Relaxed structures from a DFT study of interstitial Fe in YAl3N4 (Cm)

They can include metastable forms and reference structures, such as a clean host or a free molecule. Learned potentials proposed many of the starting structures, and made any amorphous part.

A periodic cell (Al27FeN36Y9, charge -1, atomic moments summing to 1.4 μB), relaxed in r2SCAN:
73
Lattice="0 -9.8123 0 9.1326 0 5.0285 -8.6343 -4.9061 5.0669" pbc="T T T"
N 0.08 -8.253 1.423
N 0.199 -5.006 1.368
N 0.182 -1.646 1.369
N 2.805 -6.707 2.128
Al 1.856 -4.982 2.212
N 2.806 -9.843 2.305
Al 1.821 -1.658 2.25
Al 1.66 -8.32 2.384
Al -1.367 -8.193 2.534
Al -1.327 -4.945 2.454
Al -1.325 -1.629 2.474
Al 4.682 -9.807 2.61
N -1.257 -3.302 3.418
N -1.314 -9.855 3.527
N -1.278 -6.53 3.494
N 4.864 -4.925 3.466
N 4.888 -1.694 3.483
N 4.986 -8.195 3.58
N -4.622 -9.638 3.732
N -4.581 -3.195 3.739
Al -5.478 -11.283 3.827
N -4.653 -6.478 3.852
N 1.237 -4.914 4.042
Al -5.517 -4.811 3.984
N 1.164 -11.505 4.072
N 1.065 -8.202 4.157
Al -5.536 -8.104 4.343
Al 6.467 -4.927 4.477
Al 0.331 -3.306 4.506
Al 6.462 -1.64 4.486
Al 0.276 -9.853 4.585
Al 6.543 -8.168 4.557
Al 0.309 -6.534 4.556
Y 3.195 -8.126 4.825
Y 3.222 -11.359 4.903
Y 3.262 -4.889 4.966
Y -2.712 -13.063 5.112
Y -8.305 -11.544 5.074
Y -2.868 -9.877 5.095
Y -8.539 -8.23 5.11
Y -2.791 -6.513 5.082
Y -8.388 -4.922 5.056
Fe -5.389 -12.626 5.641
N 3.38 -9.708 6.248
N 3.416 -3.205 6.25
N 3.381 -6.563 6.285
N -2.563 -8.198 6.365
N 6.074 -4.899 6.449
N -2.461 -11.452 6.48
N 0.067 -9.78 6.532
N 6.114 -8.126 6.496
N 0.049 -6.539 6.52
N -2.55 -4.905 6.453
N 0.048 -3.281 6.471
N 6.09 -1.584 6.453
N -5.789 -8.214 6.607
Al 5.12 -9.69 6.962
Al 5.098 -6.545 7.025
Al 5.156 -3.228 6.957
Al -0.87 -8.176 7.14
Al -0.769 -11.43 7.201
Al -0.834 -4.905 7.181
Al 1.834 -9.7 7.318
Al 1.838 -6.543 7.343
Al 1.826 -3.229 7.251
Al -3.962 -8.198 7.565
Al -3.883 -11.521 7.66
N 1.948 -11.375 8.141
N 1.957 -4.862 8.187
N 1.971 -8.12 8.414
N -1.31 -8.188 9.027
N -1.19 -11.437 9.096
N -1.237 -4.922 9.073

A periodic cell (Al27FeN36Y9, charge -1, atomic moments summing to 2.6 μB), relaxed in r2SCAN:
73
Lattice="0 -9.8123 0 9.1326 0 5.0285 -8.6343 -4.9061 5.0669" pbc="T T T"
N 0.103 -8.262 1.423
N 0.205 -5.007 1.369
N 0.188 -1.63 1.377
N 2.843 -3.303 1.573
N 2.801 -6.7 2.117
Al 1.857 -4.971 2.228
Al 1.821 -1.642 2.269
Al 1.677 -8.35 2.398
Al -1.328 -4.949 2.444
N 2.829 -9.861 2.516
Al -1.348 -8.193 2.536
Al -1.315 -1.623 2.479
Al 4.705 -9.825 2.658
N -1.253 -3.309 3.401
N -1.318 -9.85 3.53
N -1.277 -6.525 3.49
N 4.866 -4.922 3.483
N 4.918 -1.716 3.51
N 5.001 -8.185 3.582
Al -5.493 -11.276 3.663
N -4.627 -9.64 3.715
N -4.645 -6.477 3.825
N -4.567 -3.17 3.784
Al -5.576 -4.83 4.037
N 1.135 -11.514 4.089
N 1.247 -4.917 4.056
N 1.054 -8.196 4.165
Al -5.537 -8.091 4.299
Al 6.476 -4.922 4.482
Al 0.329 -3.316 4.496
Al 6.481 -1.65 4.502
Al 0.267 -9.852 4.586
Al 6.554 -8.167 4.557
Al 0.307 -6.534 4.558
Y 3.195 -8.154 4.807
Y 3.211 -11.354 4.877
Y -8.368 -4.925 5.043
Y 3.272 -4.878 4.996
Y -2.662 -13.092 5.118
Y -8.306 -11.547 5.078
Y -2.881 -9.879 5.083
Y -8.512 -8.22 5.122
Y -2.8 -6.529 5.076
Fe -5.373 -12.497 5.586
N 3.382 -9.728 6.257
N 3.386 -6.583 6.265
N 3.428 -3.177 6.281
N -2.573 -8.208 6.366
N 6.073 -4.897 6.447
N -2.489 -11.456 6.467
N 0.045 -9.78 6.527
N 6.133 -8.124 6.491
N 0.034 -6.548 6.514
N -2.57 -4.929 6.458
N 0.007 -3.285 6.45
N 6.107 -1.583 6.467
Al 5.139 -9.683 6.945
Al 5.1 -6.548 7.013
Al 5.174 -3.227 6.965
Al -0.879 -8.176 7.141
Al -0.787 -11.429 7.195
Al -0.84 -4.92 7.184
Al 1.793 -3.233 7.219
Al 1.806 -9.693 7.299
Al 1.831 -6.542 7.313
Al -3.961 -8.2 7.576
Al -3.875 -11.508 7.685
N 1.901 -11.379 8.12
N 1.941 -4.857 8.121
N 1.963 -8.119 8.393
N -1.287 -8.194 9.037
N -1.19 -11.434 9.091
N -1.239 -4.925 9.068

A periodic cell (Al27FeN36Y9, charge +1, atomic moments summing to 1 μB), relaxed in r2SCAN:
73
Lattice="0 -9.8123 0 9.1326 0 5.0285 -8.6343 -4.9061 5.0669" pbc="T T T"
Y 0.01 -9.77 0.04
Y 0.01 -3.32 0.041
N 0.166 -1.638 1.324
N 0.206 -8.091 1.389
N 0.202 -4.999 1.391
Al 2.027 -8.211 2.005
Al 2.026 -4.874 2.008
Al 1.872 -1.636 2.069
Al -1.339 -1.634 2.425
Al -1.384 -8.181 2.467
Al -1.386 -4.902 2.468
Fe 0.524 -6.544 2.554
N -1.211 -9.817 3.402
N 4.69 -8.174 3.421
N 4.691 -4.912 3.419
N -1.212 -3.264 3.401
N 4.734 -1.636 3.436
N -1.269 -6.54 3.566
N -4.617 -9.797 3.932
N 1.226 -8.088 3.935
N -4.681 -6.541 3.929
N 1.23 -4.99 3.938
N -4.615 -3.284 3.932
N 1.301 -1.634 3.934
N 7.213 -9.796 3.973
N 7.214 -3.289 3.972
Al -5.484 -11.448 4.424
Al 0.385 -9.81 4.439
Al -5.522 -8.184 4.446
Al -5.52 -4.899 4.445
Al 0.384 -3.273 4.438
Al 6.308 -8.173 4.458
Al 6.308 -4.91 4.458
Al 6.341 -1.637 4.476
Al 0.335 -6.538 4.775
Y -2.698 -9.802 5.039
Y 3.173 -8.162 5.018
Y 3.179 -4.921 5.02
Y -2.697 -3.283 5.04
Y 3.228 -1.637 5.042
Y -2.805 -6.543 5.096
N -5.69 -11.449 6.437
N -2.527 -11.45 6.359
N 3.366 -9.788 6.358
N -2.542 -8.188 6.416
N 3.333 -6.543 6.381
N -2.541 -4.898 6.416
N 3.363 -3.295 6.36
N 0.121 -9.803 6.496
N -5.77 -8.156 6.506
N 6.041 -8.16 6.493
N -5.768 -4.929 6.505
N 6.04 -4.922 6.494
N 0.122 -3.282 6.495
N 6.027 -1.635 6.487
N 0.111 -6.541 6.649
Al -0.841 -11.449 7.097
Al 5.068 -9.803 7.104
Al 5.047 -6.542 7.113
Al 5.066 -3.278 7.102
Al -0.858 -8.193 7.184
Al -0.858 -4.89 7.186
Al -3.976 -11.449 7.493
Al 1.889 -9.805 7.473
Al -4.007 -8.171 7.529
Al -4.007 -4.914 7.528
Al 1.887 -3.278 7.476
Al 1.899 -6.542 7.561
N 2.029 -11.447 8.436
N 1.981 -8.197 8.504
N 1.983 -4.888 8.504
N -1.466 -11.447 8.968
Y 0.479 -11.449 9.974

A periodic cell (Al27FeN36Y9, charge +1, atomic moments summing to 2.9 μB), relaxed in r2SCAN:
73
Lattice="0 -9.8123 0 9.1326 0 5.0285 -8.6343 -4.9061 5.0669" pbc="T T T"
Y -0.005 -6.539 0.004
Y -0.004 -3.248 0.004
N 0.152 -4.894 1.336
N 0.167 -8.185 1.356
N 0.167 -1.602 1.357
Al 1.98 -8.076 2.041
Al 1.98 -1.71 2.041
Al 1.852 -4.893 2.082
Al -1.339 -4.894 2.446
Fe 0.498 -9.8 2.507
Al -1.404 -8.114 2.451
Al -1.405 -1.672 2.453
N 4.693 -8.161 3.413
N -1.216 -6.519 3.43
N 4.718 -4.894 3.446
N -1.217 -3.268 3.43
N 4.692 -1.626 3.413
N -1.251 -9.799 3.506
N -4.667 -9.798 3.945
N 1.281 -4.893 3.948
N 1.265 -11.408 3.987
N 1.267 -8.19 3.988
N -4.632 -6.534 3.958
N 7.194 -6.538 3.963
N -4.633 -3.251 3.958
N 7.193 -3.248 3.964
Al -5.523 -11.438 4.461
Al -5.523 -8.161 4.461
Al 6.303 -8.164 4.454
Al 0.387 -6.525 4.472
Al -5.51 -4.894 4.454
Al 6.321 -4.893 4.482
Al 0.386 -3.262 4.471
Al 6.303 -1.622 4.454
Al 0.399 -9.798 4.762
Y 3.215 -11.433 5.043
Y 3.218 -8.166 5.043
Y 3.204 -4.895 5.042
Y -2.712 -13.064 5.052
Y -2.774 -9.8 5.07
Y -2.711 -6.537 5.052
N -2.554 -11.433 6.406
N 3.336 -9.8 6.387
N -2.554 -8.168 6.407
N 3.357 -6.534 6.379
N -2.56 -4.895 6.378
N 3.356 -3.254 6.378
N -5.783 -11.399 6.514
N -5.782 -8.199 6.514
N 6.015 -8.166 6.497
N 0.099 -6.531 6.519
N -5.77 -4.894 6.491
N 6.023 -4.893 6.503
N 0.098 -3.256 6.518
N 6.016 -1.62 6.496
N 0.102 -9.799 6.631
Al 5.044 -9.8 7.123
Al 5.052 -6.522 7.124
Al -0.87 -4.894 7.118
Al 5.051 -3.263 7.124
Al -0.873 -11.449 7.177
Al -0.874 -8.15 7.178
Al -4.016 -11.419 7.524
Al 1.899 -9.8 7.549
Al -4.016 -8.18 7.525
Al 1.877 -6.534 7.483
Al -4.017 -4.894 7.505
Al 1.876 -3.253 7.483
N 2.019 -4.894 8.447
N 1.992 -11.448 8.495
N 1.992 -8.152 8.495
N -1.47 -14.705 8.987
Y 0.48 -4.894 9.973

A periodic cell (Al27FeN36Y9, charge +3, atomic moments summing to 1 μB), relaxed in r2SCAN:
73
Lattice="0 -9.8123 0 9.1326 0 5.0285 -8.6343 -4.9061 5.0669" pbc="T T T"
Y 0.015 -9.778 0.028
Y 0.014 -3.333 0.031
N 0.149 -1.649 1.3
N 0.211 -8.063 1.411
N 0.21 -5.052 1.41
Al 2.06 -8.326 2.027
Al 2.059 -4.788 2.029
Al 1.859 -1.65 2.055
Al -1.413 -8.253 2.417
Al -1.412 -4.861 2.417
Al -1.357 -1.65 2.41
Fe 0.655 -6.557 2.547
N -1.214 -9.83 3.395
N 4.675 -8.213 3.391
N -1.075 -6.557 3.401
N 4.674 -4.901 3.388
N -1.215 -3.283 3.395
N 4.745 -1.651 3.436
N 1.261 -8.081 3.893
N -4.62 -6.557 3.93
N 1.261 -5.029 3.895
N 1.289 -1.649 3.916
N -4.649 -9.828 3.951
N -4.65 -3.283 3.951
Al -5.537 -11.462 4.394
Al 0.37 -9.841 4.44
Al -5.512 -8.184 4.439
Al 6.296 -8.199 4.425
Al -5.511 -4.93 4.438
Al 6.295 -4.913 4.425
Al 0.371 -3.272 4.438
Al 6.345 -1.65 4.47
Al 0.432 -6.555 4.798
Y -2.721 -9.823 5.031
Y 3.21 -8.194 5.031
Y -2.68 -6.558 4.994
Y 3.213 -4.921 5.032
Y -2.721 -3.292 5.031
Y 3.226 -1.649 5.027
N -2.591 -11.465 6.358
N 3.351 -9.816 6.365
N -2.547 -8.164 6.362
N 3.323 -6.558 6.374
N -2.548 -4.952 6.362
N 3.351 -3.297 6.365
N 0.097 -9.814 6.465
N 6.023 -8.185 6.479
N -5.773 -8.133 6.482
N -5.772 -4.981 6.482
N 6.022 -4.928 6.479
N 0.098 -3.302 6.463
N 6.021 -1.65 6.485
N -5.894 -11.463 6.556
N 0.103 -6.556 6.623
Al -0.877 -11.465 7.069
Al 5.048 -9.84 7.111
Al 5.035 -6.557 7.097
Al 5.047 -3.271 7.111
Al -0.872 -8.205 7.163
Al -0.873 -4.908 7.164
Al -4.004 -11.464 7.527
Al 1.867 -9.815 7.457
Al -3.996 -8.149 7.497
Al -3.996 -4.965 7.498
Al 1.866 -3.3 7.458
Al 1.889 -6.558 7.554
N 1.98 -11.464 8.424
N 1.976 -8.205 8.501
N 1.978 -4.911 8.5
N -1.486 -11.461 8.946
N -1.408 -8.214 9.022
N -1.408 -4.899 9.023
Y 0.445 -11.466 9.926

A periodic cell (Al27FeN36Y9, charge +3, atomic moments summing to 2.8 μB), relaxed in r2SCAN:
73
Lattice="0 -9.8123 0 9.1326 0 5.0285 -8.6343 -4.9061 5.0669" pbc="T T T"
Y 0.008 -6.588 0.062
Y 0.01 -3.205 0.062
N 0.148 -4.897 1.319
N 0.201 -8.312 1.454
N 0.199 -1.481 1.455
Al 2.09 -8.09 2.017
Al 2.088 -1.695 2.015
Al 1.862 -4.893 2.069
Al -1.471 -8.102 2.444
Al -1.365 -4.895 2.422
Al -1.474 -1.687 2.445
Fe 0.505 -9.803 2.648
N 4.672 -8.157 3.41
N -1.219 -6.526 3.404
N 4.739 -4.894 3.446
N -1.222 -3.264 3.403
N 4.671 -1.629 3.411
N -1.246 -9.8 3.475
N 1.242 -11.293 3.908
N -4.669 -9.798 3.935
N 1.246 -8.301 3.91
N -4.637 -6.533 3.95
N 1.285 -4.892 3.927
N -4.638 -3.251 3.95
N 7.225 -6.552 3.986
N 7.224 -3.232 3.987
Al -5.523 -11.438 4.446
Al -5.523 -8.16 4.446
Al 6.293 -8.161 4.444
Al 0.366 -6.513 4.445
Al -5.507 -4.893 4.425
Al 0.363 -3.275 4.444
Al 6.292 -1.624 4.444
Al 6.342 -4.893 4.488
Al 0.411 -9.796 4.874
Y -2.716 -13.065 5.05
Y 3.196 -11.434 5.044
Y 3.203 -8.165 5.045
Y -2.714 -6.534 5.05
Y 3.22 -4.896 5.039
Y -2.781 -9.8 5.082
N -2.542 -11.43 6.406
N 3.305 -9.801 6.39
N -2.543 -8.169 6.405
N 3.345 -6.543 6.371
N -2.55 -4.894 6.372
N 3.345 -3.245 6.37
N -5.778 -11.391 6.496
N -5.777 -8.206 6.497
N 6.002 -8.17 6.482
N 0.113 -6.546 6.477
N -5.754 -4.894 6.489
N 6.013 -4.892 6.496
N 0.113 -3.24 6.477
N 6.002 -1.614 6.481
N 0.099 -9.797 6.683
Al 5.02 -9.799 7.114
Al 5.039 -6.515 7.119
Al -0.854 -4.893 7.086
Al 5.038 -3.269 7.119
Al -0.869 -11.456 7.196
Al -0.87 -8.139 7.197
Al -3.999 -11.409 7.528
Al -3.999 -8.19 7.528
Al 1.872 -6.538 7.476
Al -3.986 -4.893 7.513
Al 1.871 -3.249 7.476
Al 1.893 -9.8 7.596
N 1.998 -4.893 8.448
N 1.962 -11.459 8.526
N 1.963 -8.141 8.526
N -1.472 -4.891 8.969
Y 0.459 -4.897 9.946

A periodic cell (Al27FeN36Y9, charge +4), relaxed in r2SCAN:
73
Lattice="0 -9.8123 0 9.1326 0 5.0285 -8.6343 -4.9061 5.0669" pbc="T T T"
N -0.146 -1.628 1.227
N 0.128 -8.122 1.43
N 0.152 -4.954 1.47
Al 1.896 -8.181 2.015
Al 1.926 -4.879 2.047
Al 1.537 -1.625 1.992
Al -1.305 -8.2 2.544
Al -3.437 -6.552 2.539
Al -1.309 -4.891 2.548
Al -1.402 -11.448 2.551
N 5.041 -8.126 3.394
N 5.022 -4.932 3.398
N -1.231 -9.81 3.508
N -1.716 -6.544 3.483
N -1.217 -3.281 3.508
N 5.043 -1.622 3.479
N -4.652 -9.796 3.89
N 1.391 -8.226 3.933
N -4.78 -6.543 3.87
N -4.638 -3.287 3.902
N 1.269 -1.627 3.853
N 1.478 -4.839 3.979
Al -5.651 -8.242 4.223
Al -5.645 -4.843 4.213
Al -5.467 -11.45 4.406
Al 0.4 -9.837 4.46
Al 0.422 -3.249 4.458
Al 6.524 -8.024 4.612
Al 6.536 -5.042 4.592
Fe 1.234 -6.536 4.737
Al 6.593 -1.627 4.744
Y 3.275 -1.681 4.845
Y 3.467 -8.302 4.901
Y 3.571 -4.905 5.037
Y -8.5 -14.634 5.092
Y -8.439 -11.432 5.106
Y -2.761 -9.691 5.068
Y -8.508 -8.261 5.115
Y -2.745 -3.379 5.075
Al -1.543 -6.542 5.335
N 2.612 -6.612 5.848
Y -4.367 -6.526 6.148
N -6.126 -8.091 6.223
N -6.137 -4.974 6.214
N -2.473 -11.437 6.289
N 3.415 -9.902 6.266
N -2.303 -7.939 6.298
N -2.294 -5.136 6.293
N 3.424 -3.23 6.293
N 0.195 -9.871 6.433
N 0.09 -6.544 6.377
N 0.194 -3.207 6.431
N -5.737 -11.442 6.507
N 6.045 -8.174 6.507
N 6.033 -4.917 6.494
N 6.057 -1.635 6.571
Al -0.789 -11.443 7.079
Al 5.078 -9.839 7.101
Al -0.531 -8.27 7.108
Al -0.521 -4.816 7.106
Al 5.09 -3.235 7.118
Al -3.902 -11.439 7.444
Al 1.928 -9.898 7.362
Al 1.804 -6.561 7.45
Al 1.921 -3.202 7.361
Al -2.967 -8.205 7.986
Al -2.953 -4.858 7.981
N 1.865 -8.22 8.279
N 1.872 -4.892 8.254
N 2.063 -11.461 8.422
N -1.196 -11.441 9.018
N -1.351 -8.214 8.981
N -1.35 -4.859 8.979

A periodic cell (Al27FeN36Y9, charge +2), relaxed in r2SCAN:
73
Lattice="0 -9.8123 0 9.1326 0 5.0285 -8.6343 -4.9061 5.0669" pbc="T T T"
Y 0.004 -9.751 0.038
Y 0.004 -3.305 0.038
N 0.144 -1.623 1.325
N 0.203 -8.076 1.418
N 0.203 -4.981 1.418
Al 2.015 -8.304 2.045
Al 2.015 -4.751 2.045
Al 1.852 -1.621 2.077
Al -1.396 -8.209 2.442
Al -1.395 -4.851 2.443
Al -1.357 -1.624 2.434
Fe 0.668 -6.528 2.55
N -1.224 -9.806 3.419
N 4.677 -8.184 3.411
N -1.101 -6.53 3.433
N 4.676 -4.878 3.411
N -1.224 -3.254 3.419
N 4.732 -1.625 3.456
N 1.247 -8.083 3.929
N -4.629 -6.527 3.944
N 1.247 -4.97 3.929
N 1.28 -1.62 3.941
N -4.653 -13.065 3.972
N -4.653 -9.801 3.971
N 7.21 -9.782 3.97
N 7.21 -3.272 3.969
Al -5.548 -11.433 4.441
Al 6.292 -8.168 4.448
Al 6.292 -4.887 4.448
Al 0.372 -9.801 4.457
Al -5.516 -8.155 4.457
Al -5.516 -4.9 4.458
Al 0.371 -3.254 4.457
Al 6.333 -1.622 4.488
Al 0.399 -6.527 4.784
Y -2.72 -13.078 5.05
Y 3.213 -11.434 5.046
Y -2.72 -9.795 5.05
Y 3.196 -8.164 5.039
Y -2.685 -6.531 5.008
Y 3.196 -4.894 5.039
N -2.597 -11.437 6.385
N 3.343 -9.789 6.387
N -2.553 -8.14 6.385
N 3.323 -6.529 6.389
N -2.552 -4.922 6.385
N 3.342 -3.269 6.387
N 0.089 -9.791 6.493
N 6.019 -8.158 6.5
N -5.769 -8.102 6.504
N -5.77 -4.953 6.505
N 6.019 -4.897 6.5
N 0.089 -3.266 6.493
N 6.013 -1.622 6.505
N -5.888 -11.433 6.565
N 0.099 -6.528 6.638
Al -0.884 -11.435 7.105
Al 5.043 -9.807 7.129
Al 5.036 -6.527 7.111
Al 5.043 -3.248 7.129
Al -0.876 -8.18 7.18
Al -0.876 -4.878 7.18
Al -4.034 -11.437 7.535
Al 1.859 -9.793 7.486
Al -4.004 -8.129 7.518
Al -4.004 -4.933 7.518
Al 1.858 -3.268 7.486
Al 1.886 -6.531 7.563
N 1.976 -11.437 8.456
N 1.979 -8.176 8.513
N 1.979 -4.886 8.513
N -1.489 -11.433 8.975
Y 0.446 -11.436 9.995

A periodic cell (Al27FeN36Y9, charge +4, net moment 2 μB), relaxed in HSE06:
73
Lattice="0 -9.8123 0 9.1326 0 5.0285 -8.6343 -4.9061 5.0669" pbc="T T T"
Y 0.025 -9.77 0.048
Y 0.027 -3.357 0.057
N 0.15 -1.656 1.287
N 0.213 -8.016 1.421
N 0.222 -5.12 1.438
N 2.738 -6.559 1.523
Al 2.114 -8.319 2.013
Al 2.13 -4.8 2.055
Al 1.862 -1.652 2.053
Al -1.44 -8.256 2.406
Al -1.447 -4.862 2.415
Al -1.362 -1.651 2.399
Fe 0.642 -6.553 2.55
N -1.213 -9.823 3.382
N 4.664 -8.221 3.39
N -1.059 -6.558 3.392
N 4.661 -4.895 3.386
N -1.21 -3.291 3.379
N 4.753 -1.651 3.443
N -4.651 -9.829 3.95
N 1.261 -8.017 3.87
N -4.611 -6.558 3.934
N 1.266 -5.057 3.896
N 1.289 -1.646 3.91
N -4.649 -3.283 3.952
Al -5.538 -11.462 4.362
Al 0.363 -9.845 4.434
Al -5.513 -8.185 4.432
Al 6.285 -8.208 4.421
Al -5.511 -4.931 4.428
Al 6.286 -4.906 4.416
Al 0.368 -3.267 4.437
Al 6.352 -1.651 4.478
Al 0.454 -6.534 4.863
Y -2.723 -9.819 5.023
Y 3.203 -8.192 5.027
Y -2.664 -6.56 4.992
Y 3.219 -4.921 5.041
Y -2.719 -3.296 5.022
Y 3.226 -1.651 5.021
N -2.591 -11.464 6.335
N 0.096 -9.807 6.448
N 3.342 -9.815 6.354
N -2.542 -8.162 6.356
N 3.301 -6.562 6.374
N -2.543 -4.954 6.354
N 3.345 -3.294 6.359
N 6.01 -8.182 6.477
N -5.777 -8.136 6.484
N -5.774 -4.985 6.479
N 6.01 -4.934 6.477
N 0.094 -3.301 6.452
N 6.016 -1.649 6.488
N 0.096 -6.555 6.655
Al -0.881 -11.462 7.05
Al 5.036 -9.843 7.106
Al 5.016 -6.562 7.097
Al 5.039 -3.265 7.109
Al -0.873 -8.213 7.176
Al -0.876 -4.897 7.177
Al -3.968 -11.466 7.541
Al 1.865 -9.81 7.452
Al -3.981 -8.14 7.499
Al -3.981 -4.973 7.5
Al 1.864 -3.302 7.452
Al 1.888 -6.559 7.578
N 1.969 -11.462 8.421
N 1.962 -8.21 8.52
N 1.966 -4.905 8.514
N -1.511 -11.461 8.929
N -1.391 -14.703 9.038
N -1.388 -8.221 9.04
Y 0.418 -11.471 9.889

A periodic cell (Al27FeN36Y9, charge +3, net moment 1 μB), relaxed in HSE06:
73
Lattice="0 -9.8123 0 9.1326 0 5.0285 -8.6343 -4.9061 5.0669" pbc="T T T"
Y 0.016 -9.773 0.035
Y 0.016 -3.338 0.036
N 0.147 -1.65 1.298
N 0.209 -8.057 1.415
N 0.21 -5.057 1.413
N 2.725 -6.555 1.506
Al 2.061 -8.335 2.023
Al 2.06 -4.775 2.024
Al 1.859 -1.65 2.055
Al -1.416 -8.256 2.418
Al -1.416 -4.861 2.417
Al -1.356 -1.653 2.412
Fe 0.666 -6.557 2.551
N -1.22 -9.832 3.4
N 4.674 -8.217 3.393
N -1.061 -6.558 3.398
N 4.673 -4.901 3.392
N -1.22 -3.285 3.4
N 4.744 -1.653 3.441
N 1.257 -8.072 3.883
N -4.611 -6.555 3.927
N 1.256 -5.038 3.883
N 1.291 -1.649 3.917
N -4.647 -9.829 3.953
N -4.647 -3.281 3.953
Al -5.539 -11.462 4.394
Al 0.372 -9.836 4.436
Al -5.51 -8.181 4.431
Al 6.294 -8.199 4.424
Al -5.509 -4.93 4.431
Al 6.293 -4.911 4.424
Al 0.372 -3.275 4.435
Al 6.347 -1.65 4.473
Al 0.429 -6.555 4.811
Y -2.719 -9.825 5.032
Y 3.203 -8.193 5.023
Y -2.666 -6.558 4.985
Y 3.204 -4.923 5.023
Y -2.719 -3.291 5.032
Y 3.224 -1.65 5.024
N -2.594 -11.464 6.357
N 3.345 -9.816 6.357
N -2.543 -8.162 6.355
N 3.315 -6.558 6.366
N -2.543 -4.953 6.355
N 3.345 -3.299 6.356
N 0.097 -9.814 6.461
N 6.019 -8.186 6.481
N -5.767 -8.128 6.48
N -5.767 -4.983 6.48
N 6.019 -4.926 6.48
N 0.097 -3.299 6.46
N 6.017 -1.65 6.488
N 0.101 -6.556 6.631
Al -0.877 -11.463 7.07
Al 5.042 -9.841 7.108
Al 5.03 -6.556 7.089
Al 5.041 -3.271 7.108
Al -0.872 -8.211 7.167
Al -0.872 -4.901 7.167
Al -4.005 -11.465 7.531
Al 1.868 -9.817 7.458
Al -3.985 -8.15 7.498
Al -3.985 -4.968 7.498
Al 1.867 -3.301 7.458
Al 1.893 -6.559 7.559
N 1.979 -11.465 8.428
N 1.973 -8.208 8.506
N 1.974 -4.911 8.506
N -1.484 -11.46 8.948
N -1.402 -8.214 9.028
N -1.403 -4.897 9.028
Y 0.45 -11.466 9.937

A periodic cell (Al27FeN36Y9, charge +2), relaxed in HSE06:
73
Lattice="0 -9.8123 0 9.1326 0 5.0285 -8.6343 -4.9061 5.0669" pbc="T T T"
Y 0.003 -6.57 0.04
Y 0.003 -3.215 0.04
N 0.143 -4.893 1.324
N 0.199 -8.253 1.406
N 0.198 -1.534 1.407
Al 2.011 -8.019 2.042
Al 2.011 -1.765 2.042
Al 1.852 -4.892 2.078
Al -1.392 -8.123 2.445
Al -1.355 -4.895 2.437
Al -1.393 -1.667 2.445
Fe 0.674 -9.799 2.555
N -1.103 -9.801 3.438
N 4.673 -8.149 3.415
N -1.228 -6.526 3.425
N -1.228 -3.264 3.425
N 4.674 -1.642 3.416
N 4.729 -4.895 3.458
N 1.252 -11.352 3.924
N -4.626 -9.797 3.944
N 1.251 -8.243 3.925
N 1.285 -4.892 3.943
N -4.65 -13.072 3.975
N -4.649 -6.523 3.975
N 7.214 -6.544 3.972
N 7.214 -3.239 3.972
Al 6.291 -8.158 4.448
Al -5.548 -4.892 4.444
Al 6.291 -1.626 4.448
Al -5.517 -11.425 4.455
Al -5.517 -8.171 4.455
Al 0.372 -6.527 4.455
Al 6.332 -4.892 4.488
Al 0.373 -3.257 4.455
Al 0.399 -9.798 4.784
Y 3.195 -11.436 5.039
Y -2.688 -9.801 5.01
Y 3.196 -8.164 5.039
Y 3.215 -4.893 5.047
Y -2.72 -13.068 5.053
Y -2.72 -6.535 5.053
N -2.552 -11.411 6.378
N 3.32 -9.8 6.381
N -2.553 -8.191 6.378
N 3.341 -6.539 6.38
N -2.599 -4.895 6.382
N 3.342 -3.248 6.38
N -5.771 -11.374 6.505
N -5.771 -8.222 6.505
N 6.018 -8.168 6.501
N 0.09 -6.537 6.493
N 6.013 -4.892 6.506
N 0.089 -3.249 6.493
N 6.018 -1.617 6.501
N -5.897 -14.704 6.573
N 0.098 -9.799 6.635
Al 5.034 -9.798 7.108
Al 5.041 -6.519 7.129
Al -0.884 -4.893 7.105
Al 5.042 -3.266 7.13
Al -0.877 -11.451 7.179
Al -0.877 -8.147 7.179
Al -3.999 -11.4 7.518
Al -3.999 -8.203 7.518
Al 1.863 -6.538 7.486
Al -4.033 -4.895 7.535
Al 1.863 -3.252 7.485
Al 1.889 -9.802 7.562
N 1.975 -11.447 8.517
N 1.975 -8.156 8.516
N 1.974 -4.895 8.46
N -1.481 -14.703 8.979
Y 0.45 -4.895 9.997

A periodic cell (Al27FeN36Y9, charge +1, net moment 3 μB), relaxed in HSE06:
73
Lattice="0 -9.8123 0 9.1326 0 5.0285 -8.6343 -4.9061 5.0669" pbc="T T T"
Y 0.01 -9.775 0.037
Y 0.01 -3.312 0.038
N 0.165 -1.637 1.324
N 0.2 -8.104 1.376
N 0.199 -4.984 1.377
Al 2.019 -8.237 2.004
Al 2.02 -4.845 2.005
Al 1.87 -1.635 2.074
Al -1.336 -1.638 2.429
Al -1.38 -8.188 2.464
Al -1.381 -4.901 2.464
Fe 0.565 -6.543 2.553
N -1.212 -9.821 3.41
N 4.689 -8.178 3.423
N 4.689 -4.912 3.422
N -1.211 -3.268 3.409
N 4.732 -1.638 3.441
N -1.274 -6.544 3.552
N -4.616 -9.799 3.94
N 1.229 -8.096 3.931
N -4.673 -6.539 3.931
N 1.231 -4.982 3.932
N -4.614 -3.28 3.94
N 1.303 -1.633 3.939
N 7.217 -9.794 3.974
N 7.218 -3.286 3.974
Al -5.491 -11.446 4.435
Al 0.39 -9.805 4.438
Al -5.521 -8.181 4.442
Al -5.52 -4.899 4.442
Al 0.391 -3.275 4.438
Al 6.307 -8.171 4.455
Al 6.306 -4.909 4.455
Al 6.34 -1.635 4.477
Al 0.33 -6.538 4.771
Y -2.694 -9.804 5.039
Y 3.177 -8.164 5.017
Y 3.18 -4.92 5.018
Y -2.693 -3.282 5.038
Y 3.229 -1.636 5.041
Y -2.799 -6.543 5.095
N -2.538 -11.449 6.359
N 3.36 -9.791 6.358
N -2.54 -8.189 6.407
N 3.334 -6.543 6.373
N -2.54 -4.897 6.407
N 3.359 -3.292 6.358
N -5.719 -11.447 6.456
N 0.118 -9.805 6.494
N 6.036 -8.164 6.492
N -5.762 -8.143 6.504
N -5.762 -4.939 6.504
N 6.035 -4.918 6.493
N 0.118 -3.277 6.495
N 6.026 -1.635 6.489
N 0.108 -6.54 6.649
Al -0.847 -11.447 7.098
Al 5.064 -9.805 7.107
Al 5.049 -6.541 7.112
Al 5.063 -3.276 7.106
Al -0.858 -8.198 7.183
Al -0.859 -4.884 7.183
Al -3.988 -11.451 7.496
Al 1.886 -9.811 7.477
Al -3.998 -8.172 7.53
Al -3.999 -4.917 7.529
Al 1.886 -3.278 7.477
Al 1.904 -6.545 7.556
N 2.021 -11.45 8.448
N 1.979 -8.199 8.505
N 1.981 -4.89 8.505
N -1.46 -11.445 8.971
Y 0.479 -11.449 9.985
